Relaxed structures from a DFT study of the reaction N-AlCl2* + NH3 → N-AlCl(NH2)* + HCl (co-reactant's ligand exchange; following N-H* + AlCl3 → N-AlCl2* + HCl; the grafted Al is bonded to one N and two NH2 of the surface) on β-Si3N4(0001) with 6.0 NH2 and 6.0 NH per nm²

They can include metastable forms and reference structures, such as a clean host or a free molecule. Learned potentials proposed many of the starting structures, and made any amorphous part.

A slab (AlClH46N70Si45), relaxed in r2SCAN+rVV10 with the first 60 atoms held:
163
Lattice="13.1581 0 0 -6.5791 11.3953 0 0 0 25" pbc="T T F"
H 10.907 0.976 6
H 6.859 1.361 6
H 1.971 1.461 6
H 4.328 4.775 6
H 0.28 5.159 6
H 8.55 5.26 6
H -2.251 8.573 6
H 6.859 8.958 6
H 1.971 9.058 6
H 4.546 1.866 6.36
H -0.657 2.727 6.36
H 9.268 3.005 6.359
H -2.033 5.664 6.36
H 5.922 6.525 6.36
H 2.69 6.803 6.359
H 4.546 9.463 6.36
H -0.657 10.323 6.36
H -3.89 10.602 6.359
N 8.772 0 7.197
Si 10.487 0.212 7.197
Si 7.731 1.378 7.197
Si 1.52 2.207 7.197
N -0.203 2.392 7.197
N 4.609 2.426 7.197
N 8.752 2.779 7.197
N 2.193 3.798 7.197
Si 3.908 4.011 7.197
Si 1.152 5.177 7.197
Si 8.099 6.006 7.197
N -1.97 6.225 7.197
N 6.376 6.19 7.197
N 2.173 6.577 7.197
N -4.386 7.597 7.197
Si -2.672 7.809 7.197
Si 7.731 8.975 7.197
Si 1.52 9.804 7.197
N -0.203 9.989 7.197
N 4.609 10.023 7.197
N -4.406 10.375 7.197
N 4.386 0 8.649
N 10.985 1.02 8.649
N 1.97 1.372 8.649
N 6.782 1.406 8.649
Si 5.059 1.591 8.649
Si -1.152 2.42 8.649
Si 9.251 3.586 8.649
N -2.193 3.798 8.649
N 4.406 4.818 8.649
N 0.203 5.205 8.649
N 8.549 5.171 8.649
Si -1.52 5.39 8.649
Si 5.427 6.218 8.649
Si 2.672 7.384 8.649
N 4.386 7.597 8.649
N -2.173 8.617 8.649
N 1.97 8.969 8.649
N 6.782 9.003 8.649
Si 5.059 9.188 8.649
Si -1.152 10.017 8.649
Si -3.908 11.183 8.649
N 8.774 0.001 10.121
Si 10.495 0.204 10.095
Si 7.744 1.393 10.098
Si 1.51 2.207 10.1
N -0.211 2.405 10.083
N 4.612 2.405 10.089
N 8.755 2.803 10.098
N 2.193 3.799 10.129
Si 3.915 3.997 10.11
Si 1.157 5.187 10.103
Si 8.084 6.009 10.105
N -1.962 6.217 10.094
N 6.357 6.192 10.104
N 2.186 6.587 10.095
N 8.768 7.602 10.138
Si -2.668 7.8 10.105
Si 7.728 8.988 10.105
Si 1.511 9.808 10.092
N -0.216 9.972 10.101
N 4.61 10.01 10.1
N -4.403 10.386 10.098
N 10.987 1.036 11.522
N 1.959 1.369 11.55
N 6.797 1.401 11.544
Si 5.079 1.547 11.528
Si -1.16 2.431 11.535
Si 2.679 7.395 11.548
N 1.978 8.974 11.54
Si 9.245 3.615 11.561
N -2.192 3.816 11.644
N 4.409 4.788 11.574
N 0.219 5.248 11.561
N 8.533 5.193 11.565
Si -1.505 5.403 11.563
Si 5.409 6.197 11.565
N -2.174 8.589 11.572
N 6.773 9.016 11.558
Si 5.045 9.216 11.592
Si -1.143 9.975 11.575
Si -3.912 11.19 11.561
N 4.388 7.598 11.666
N -2.185 11.355 11.651
N 4.563 2.389 12.892
N -0.131 2.47 12.898
N 8.74 2.753 12.943
N 6.411 6.202 12.948
N -2.04 6.257 12.948
Si 10.504 0.26 12.994
Si 7.719 1.387 13.012
Si 1.555 2.219 13.009
Si 3.924 3.95 13.037
Si 1.159 5.161 13.018
Si 8.1 6.002 13.039
N 2.191 6.534 12.953
Si -2.709 7.826 13.035
Si 7.694 8.968 13.004
Si 1.603 9.846 12.975
N -0.11 9.975 12.964
N 4.544 10.064 12.974
N -4.434 10.328 12.954
N 8.787 0.037 13.152
N 2.208 3.809 13.157
N 8.733 7.609 13.213
H 4.208 1.772 13.618
H 9.511 2.651 13.611
H -0.451 3.174 13.564
H -2.443 5.614 13.629
H 2.958 6.495 13.621
H -3.671 10.268 13.63
H -0.438 10.684 13.625
H 5.927 6.52 13.783
N 10.94 1.258 14.331
H 11.9 1.573 14.256
N 6.725 1.282 14.424
N 2.11 1.412 14.423
N 0.154 5.086 14.416
N 8.658 5.187 14.449
H 2.008 8.042 14.438
N -2.273 8.746 14.43
N 2.289 9.02 14.407
N 6.636 9.117 14.465
H 1.816 0.473 14.628
H 6.046 2.015 14.579
H 8.41 4.218 14.577
N 4.459 4.446 14.575
H -0.519 5.822 14.568
H -1.295 8.956 14.562
Al 4.459 9.237 14.633
H 5.439 4.662 14.692
H 6.751 10.07 14.812
H 3.919 5.091 15.127
H 10.879 0.751 15.211
H 6.984 8.505 15.2
H 7.255 1.108 15.267
H 2.202 1.982 15.251
H 0.609 4.804 15.273
H 8.619 5.709 15.312
H -2.708 8.446 15.292
H 1.937 9.458 15.255
Cl 4.535 7.255 15.636
N 4.462 10.337 16.115
H 3.586 10.725 16.445
H 4.875 9.901 16.932
